Relaxed structures from a DFT study of one In atom on free-standing monolayer 1T-PtSe2 with one Se vacancy in the upper face

They can include metastable forms and reference structures, such as a clean host or a free molecule. Learned potentials proposed many of the starting structures, and made any amorphous part.

A slab (InPt16Se31, net moment 1 μB), relaxed in r2SCAN+rVV10:
48
Lattice="14.737 0 0 -7.3685 12.7626 0 0 0 17" pbc="T T F"
Se -0.023 2.093 6.748
Se 3.781 2.155 6.728
Se 7.352 8.336 6.723
Se 7.348 2.091 6.815
Se 10.988 2.118 6.785
Se -1.878 5.283 6.783
Se 1.827 5.282 6.774
Se 5.515 5.276 6.802
Se 9.191 5.281 6.813
Se -3.726 8.484 6.79
Se -0.032 8.48 6.776
Se 3.666 8.47 6.774
Se -5.592 11.689 6.778
Se -1.882 11.678 6.791
Se 1.815 11.677 6.783
Se 5.507 11.666 6.751
Pt 12.908 1.01 8.041
Pt 1.756 1.032 8.077
Pt 5.491 1.034 8.131
Pt 9.208 1.03 8.131
Pt -0.022 4.221 8.086
Pt 3.667 4.216 8.111
Pt 7.35 4.218 8.134
Pt 11.039 4.204 8.131
Pt -1.875 7.417 8.105
Pt 1.817 7.413 8.098
Pt 5.509 7.407 8.108
Pt 9.178 7.418 8.128
Pt -3.733 10.616 8.101
Pt -0.031 10.607 8.105
Pt 3.662 10.601 8.086
Pt 7.314 10.657 8.083
Se 1.796 3.137 9.413
Se 12.918 3.108 9.424
Se -0.026 6.351 9.423
Se 3.651 6.354 9.44
Se -1.879 9.547 9.428
Se 1.816 9.54 9.423
Se 5.51 9.567 9.413
Se 9.147 9.579 9.423
Se -3.767 12.743 9.423
Se 3.729 12.715 9.424
Se 5.5 3.162 9.461
Se 9.196 3.152 9.471
Se 7.34 6.348 9.458
Se 11.036 6.35 9.45
Se -0.021 12.723 9.45
In -7.205 12.63 10.277

A slab (InPt16Se31, net moment 1 μB), relaxed in r2SCAN+rVV10:
48
Lattice="14.737 0 0 -7.3685 12.7626 0 0 0 17" pbc="T T F"
Se 10.931 2.191 6.73
Se 7.361 8.377 6.732
Se -0.004 2.126 6.755
Se 7.364 2.127 6.817
Se 3.731 2.157 6.785
Se -1.85 5.318 6.778
Se 1.854 5.318 6.788
Se 5.522 5.318 6.818
Se 9.198 5.313 6.806
Se -3.69 8.504 6.777
Se 0.009 8.515 6.781
Se 3.703 8.519 6.797
Se -5.529 11.7 6.752
Se -1.837 11.712 6.787
Se 1.859 11.713 6.796
Se 5.567 11.726 6.786
Pt 1.805 1.042 8.043
Pt 5.507 1.066 8.134
Pt 9.221 1.07 8.133
Pt 12.955 1.068 8.089
Pt 3.674 4.239 8.135
Pt -0.002 4.256 8.091
Pt 7.363 4.254 8.138
Pt 11.046 4.253 8.114
Pt -1.84 7.448 8.102
Pt 9.204 7.444 8.114
Pt 1.85 7.452 8.111
Pt 5.535 7.455 8.135
Pt -3.684 10.636 8.089
Pt 0.009 10.642 8.11
Pt 3.708 10.652 8.109
Pt 7.402 10.691 8.085
Se 11.107 0.017 9.43
Se 1.796 3.14 9.427
Se -1.821 3.174 9.419
Se -3.674 6.389 9.444
Se 0.002 6.385 9.428
Se -5.532 9.603 9.417
Se -1.839 9.575 9.427
Se 1.855 9.582 9.434
Se 5.568 9.617 9.43
Se -3.751 12.75 9.426
Se 5.518 3.188 9.474
Se 9.213 3.197 9.463
Se 3.678 6.385 9.456
Se 7.374 6.384 9.464
Se -0.002 12.759 9.455
In 7.204 12.671 10.27

A slab (InPt16Se31, net moment 1 μB), relaxed in r2SCAN+rVV10:
48
Lattice="14.737 0 0 -7.3685 12.7626 0 0 0 17" pbc="T T F"
In 12.799 1.117 6.178
Se 10.762 2.293 7.923
Se 0.045 2.115 8.118
Se 3.741 2.149 8.14
Se 7.33 2.144 8.142
Se -1.84 5.323 8.121
Se 1.852 5.316 8.146
Se 9.175 5.342 8.141
Se 7.377 8.435 8.131
Se -3.685 8.501 8.149
Se 0.005 8.506 8.143
Se 3.691 8.501 8.146
Se -5.509 11.69 8.117
Se -1.836 11.703 8.149
Se 1.84 11.694 8.122
Se 5.56 11.668 8.118
Se 5.524 5.318 8.158
Pt 1.858 1.027 9.398
Pt 12.935 1.042 9.378
Pt 9.201 1.065 9.431
Pt -0.005 4.248 9.444
Pt 11.046 4.262 9.429
Pt 3.688 10.643 9.444
Pt 7.409 10.641 9.396
Pt 5.515 1.061 9.492
Pt 3.669 4.233 9.489
Pt 7.358 4.26 9.484
Pt -1.837 7.439 9.467
Pt 1.849 7.441 9.473
Pt 5.537 7.467 9.488
Pt 9.207 7.454 9.49
Pt -3.678 10.631 9.462
Pt 0.009 10.634 9.467
Se 11.113 0.041 10.709
Se 12.889 3.119 10.708
Se 7.39 -0.001 10.794
Se 1.804 3.127 10.777
Se 5.521 3.187 10.822
Se 9.217 3.187 10.773
Se -3.673 6.363 10.793
Se 0.002 6.361 10.786
Se 3.688 6.379 10.801
Se 7.368 6.387 10.82
Se -5.546 9.626 10.785
Se -1.833 9.567 10.794
Se 1.862 9.581 10.786
Se 5.565 9.635 10.774
Se -3.742 12.75 10.788

A slab (InPt16Se31, net moment 1 μB), relaxed in r2SCAN+rVV10:
48
Lattice="14.737 0 0 -7.3685 12.7626 0 0 0 17" pbc="T T F"
In -7.344 12.747 6.138
Se 3.822 2.206 8.098
Se 7.369 8.348 8.097
Se -0.012 2.132 8.17
Se 7.373 2.135 8.197
Se 10.988 2.164 8.167
Se -1.853 5.325 8.196
Se 1.846 5.325 8.185
Se 5.541 5.309 8.191
Se 9.206 5.31 8.197
Se -3.691 8.508 8.195
Se -0.009 8.514 8.187
Se 3.68 8.502 8.186
Se -5.544 11.709 8.177
Se -1.845 11.705 8.195
Se 1.83 11.705 8.196
Se 5.516 11.708 8.171
Pt 1.824 1.078 9.432
Pt 12.887 1.068 9.439
Pt 7.347 10.645 9.433
Pt 5.511 1.067 9.519
Pt 9.226 1.063 9.531
Pt 11.06 4.241 9.531
Pt 0 4.268 9.504
Pt 3.689 4.254 9.505
Pt 7.371 4.252 9.531
Pt 1.838 7.447 9.515
Pt 5.529 7.441 9.505
Pt -1.85 7.45 9.522
Pt 9.199 7.456 9.519
Pt -3.69 10.639 9.508
Pt -0.008 10.64 9.522
Pt 3.673 10.628 9.505
Se 3.615 0.029 10.803
Se 11.114 0.001 10.829
Se -1.812 3.138 10.829
Se 1.83 3.14 10.8
Se 5.519 3.193 10.847
Se -0.003 6.382 10.836
Se 3.679 6.384 10.844
Se 7.363 6.386 10.847
Se -1.857 9.58 10.839
Se 1.84 9.574 10.836
Se 5.565 9.607 10.8
Se 9.15 9.617 10.803
Se 7.363 0.004 10.85
Se 9.216 3.188 10.862
Se 11.046 6.384 10.85

A slab (InPt16Se31, net moment 1 μB), relaxed in r2SCAN+rVV10:
48
Lattice="14.737 0 0 -7.3685 12.7626 0 0 0 17" pbc="T T F"
In 7.334 12.746 6.137
Se 10.91 2.206 8.1
Se 7.364 8.35 8.1
Se 0.008 2.131 8.172
Se 7.36 2.135 8.199
Se 3.744 2.164 8.168
Se -1.85 5.325 8.188
Se 1.849 5.325 8.198
Se 5.527 5.311 8.199
Se 9.192 5.31 8.193
Se -3.684 8.502 8.188
Se 0.005 8.513 8.188
Se 3.687 8.509 8.197
Se -5.52 11.708 8.172
Se -1.834 11.705 8.198
Se 1.841 11.705 8.197
Se 5.539 11.709 8.179
Pt 1.845 1.067 9.441
Pt 12.91 1.077 9.435
Pt 7.386 10.645 9.435
Pt 5.507 1.063 9.532
Pt 9.222 1.067 9.521
Pt 3.672 4.241 9.532
Pt -0.005 4.267 9.506
Pt 7.362 4.253 9.533
Pt 11.044 4.254 9.508
Pt -1.842 7.447 9.517
Pt 1.846 7.45 9.523
Pt 9.204 7.441 9.508
Pt 5.534 7.457 9.521
Pt -3.677 10.629 9.506
Pt 0.004 10.64 9.523
Pt 3.686 10.639 9.511
Se 3.619 0.001 10.831
Se 11.118 0.03 10.806
Se 1.808 3.137 10.831
Se 12.902 3.14 10.802
Se 9.214 3.193 10.849
Se -3.683 6.384 10.847
Se -0.001 6.382 10.838
Se 7.37 6.387 10.849
Se -1.844 9.574 10.838
Se 1.852 9.58 10.841
Se 5.582 9.618 10.806
Se 9.168 9.608 10.802
Se 7.37 0.004 10.851
Se 5.516 3.187 10.863
Se 3.686 6.384 10.852

A slab (InPt16Se31, net moment 1 μB), relaxed in r2SCAN+rVV10:
48
Lattice="14.737 0 0 -7.3685 12.7626 0 0 0 17" pbc="T T F"
Se 3.8 2.197 6.924
Se 10.932 2.197 6.924
Se 7.366 8.373 6.924
Se 7.366 2.131 6.994
Se -1.841 5.313 7.009
Se 1.837 5.313 7.009
Se 5.526 5.318 6.994
Se 9.206 5.318 6.994
Se -3.69 8.516 7.009
Se -0.002 8.51 7.006
Se 3.686 8.515 7.009
Se -1.851 11.7 7.009
Se 1.847 11.7 7.009
Se -0.002 2.097 7.061
Se -5.556 11.716 7.061
Se 5.552 11.716 7.061
Pt 5.526 1.071 8.323
Pt 9.207 1.071 8.323
Pt -0.002 4.254 8.344
Pt 3.689 4.254 8.323
Pt 7.366 4.255 8.319
Pt 11.044 4.254 8.323
Pt -1.844 7.446 8.331
Pt 1.84 7.446 8.331
Pt 5.529 7.441 8.323
Pt 9.204 7.441 8.323
Pt -3.688 10.638 8.344
Pt -0.002 10.637 8.331
Pt 3.684 10.638 8.344
Pt 1.854 1.073 8.365
Pt 12.879 1.072 8.365
Pt 7.366 10.621 8.365
Se 3.688 0.004 9.669
Se 7.367 0 9.66
Se 11.044 0.005 9.669
Se 1.846 3.196 9.669
Se 5.529 3.195 9.654
Se 9.203 3.195 9.654
Se 12.887 3.196 9.669
Se -3.685 6.383 9.66
Se -0.002 6.387 9.66
Se 3.681 6.383 9.66
Se 7.366 6.376 9.654
Se -1.84 9.571 9.66
Se 1.836 9.571 9.66
Se 5.524 9.566 9.669
Se 9.209 9.566 9.669
In -0.002 0.001 10.076

A slab (InPt16Se31, net moment 1 μB), relaxed in r2SCAN+rVV10:
48
Lattice="14.737 0 0 -7.3685 12.7626 0 0 0 17" pbc="T T F"
Se 0.15 2.28 6.896
Se 5.469 11.492 6.896
Se 3.814 2.174 6.993
Se 1.877 5.288 7.018
Se 7.393 8.373 6.994
Se 3.727 8.493 7.018
Se -5.482 11.673 6.955
Se 5.589 5.281 7.066
Se -3.668 8.484 7.074
Se 0.005 8.505 7.064
Se -1.813 11.697 7.074
Se 7.453 2.117 7.173
Se 9.262 5.25 7.173
Se -1.867 5.305 7.168
Se 1.84 11.726 7.168
Se 11.191 2.047 7.549
Pt 1.907 1.068 8.238
Pt 7.397 10.576 8.238
Pt 1.869 7.429 8.345
Pt 5.532 1.056 8.411
Pt 3.711 4.233 8.378
Pt 0.046 4.287 8.408
Pt 5.558 7.431 8.378
Pt 9.22 7.444 8.411
Pt -1.83 7.456 8.429
Pt -3.677 10.631 8.36
Pt -0.004 10.619 8.429
Pt 3.679 10.579 8.408
Pt 7.394 4.24 8.482
In 14.005 0.423 8.587
Pt 9.184 1.008 8.616
Pt 11.088 4.304 8.617
Se 1.871 3.126 9.665
Se 0.057 6.409 9.723
Se 3.699 6.373 9.688
Se 1.847 9.509 9.723
Se -5.558 9.635 9.664
Se -1.859 9.581 9.739
Se 5.597 9.58 9.665
Se -3.755 12.758 9.664
Se 5.519 3.176 9.758
Se 7.377 6.395 9.758
Se -3.686 6.487 9.809
Se -0.092 12.711 9.809
Pt 12.155 1.491 9.935
Se 9.186 3.205 9.92
Se -1.696 3.673 10.104
Se 3.339 12.395 10.104

A slab (InPt16Se31, net moment 1 μB), relaxed in r2SCAN+rVV10:
48
Lattice="14.737 0 0 -7.3685 12.7626 0 0 0 17" pbc="T T F"
Se 0.265 2.288 6.83
Se 5.519 11.389 6.83
Se 10.803 2.271 6.909
Se 3.772 2.152 7.007
Se 1.889 5.299 6.991
Se 5.565 5.295 7.028
Se 7.391 8.42 7.007
Se 0.007 8.504 7.041
Se 3.724 8.477 6.991
Se -5.518 11.694 7.004
Se 7.372 2.127 7.063
Se -1.829 5.326 7.066
Se 9.212 5.315 7.063
Se -3.673 8.502 7.054
Se -1.831 11.692 7.054
Se 1.841 11.683 7.066
In 12.953 1.03 7.729
Pt 1.898 1.067 8.267
Pt 1.869 7.429 8.326
Pt 7.393 10.584 8.267
Pt 9.19 1.03 8.418
Pt 5.523 1.056 8.382
Pt 3.712 4.232 8.352
Pt 7.388 4.243 8.393
Pt 0.053 4.288 8.356
Pt 11.071 4.289 8.418
Pt -1.828 7.45 8.386
Pt 5.559 7.432 8.352
Pt 9.215 7.451 8.382
Pt -3.682 10.634 8.362
Pt 0.002 10.621 8.386
Pt 3.682 10.572 8.356
Se 1.857 3.141 9.663
Se 5.539 3.18 9.717
Se 9.237 3.175 9.732
Se -3.68 6.408 9.723
Se 0.042 6.386 9.687
Se 3.704 6.37 9.659
Se 7.384 6.375 9.716
Se 1.858 9.533 9.687
Se -5.558 9.633 9.676
Se -1.846 9.574 9.714
Se 5.576 9.584 9.663
Se -0.021 12.745 9.723
Se -3.753 12.759 9.676
Se -1.753 3.612 9.966
Se 3.364 12.475 9.966
Pt 12.384 1.358 10.171

A slab (InPt16Se31, net moment 1 μB), relaxed in r2SCAN+rVV10:
48
Lattice="14.737 0 0 -7.3685 12.7626 0 0 0 17" pbc="T T F"
Se 0.374 2.384 6.907
Se 5.49 11.247 6.907
Se 10.662 2.353 7.007
In 12.884 1.07 7.16
Se -1.877 5.344 7.324
Se -5.601 11.742 7.347
Se 1.802 11.715 7.324
Se 3.749 2.146 7.399
Se 5.529 5.316 7.42
Se 1.864 5.374 7.363
Se 7.385 8.443 7.399
Se -3.733 8.531 7.432
Se -0.029 8.525 7.394
Se 3.647 8.461 7.363
Se -1.886 11.73 7.431
Se 7.302 2.118 7.459
Se 9.185 5.38 7.459
Pt 1.708 1.091 8.607
Pt -0.005 4.256 8.577
Pt 3.68 10.639 8.578
Pt 7.278 10.739 8.607
Pt 9.247 1.076 8.651
Pt 11.06 4.217 8.651
Pt 3.657 4.251 8.728
Pt -1.87 7.452 8.707
Pt 1.82 7.458 8.726
Pt 5.515 7.47 8.728
Pt -3.758 10.678 8.712
Pt -0.021 10.656 8.707
Pt 5.49 1.065 8.802
Pt 7.354 4.263 8.761
Pt 9.191 7.475 8.803
Pt 13.714 0.59 9.538
Se -1.717 3.007 9.903
Se 3.905 12.746 9.903
Se 3.491 0.043 10.029
Se 1.756 3.174 9.967
Se 9.248 3.169 10.023
Se -0.044 6.321 10.004
Se 3.663 6.394 10.044
Se -1.883 9.595 10.037
Se 1.872 9.64 10.004
Se 5.498 9.655 9.967
Se 9.076 9.718 10.029
Se 7.442 0.008 10.054
Se 5.496 3.211 10.093
Se 11.083 6.314 10.055
Se 7.335 6.398 10.093
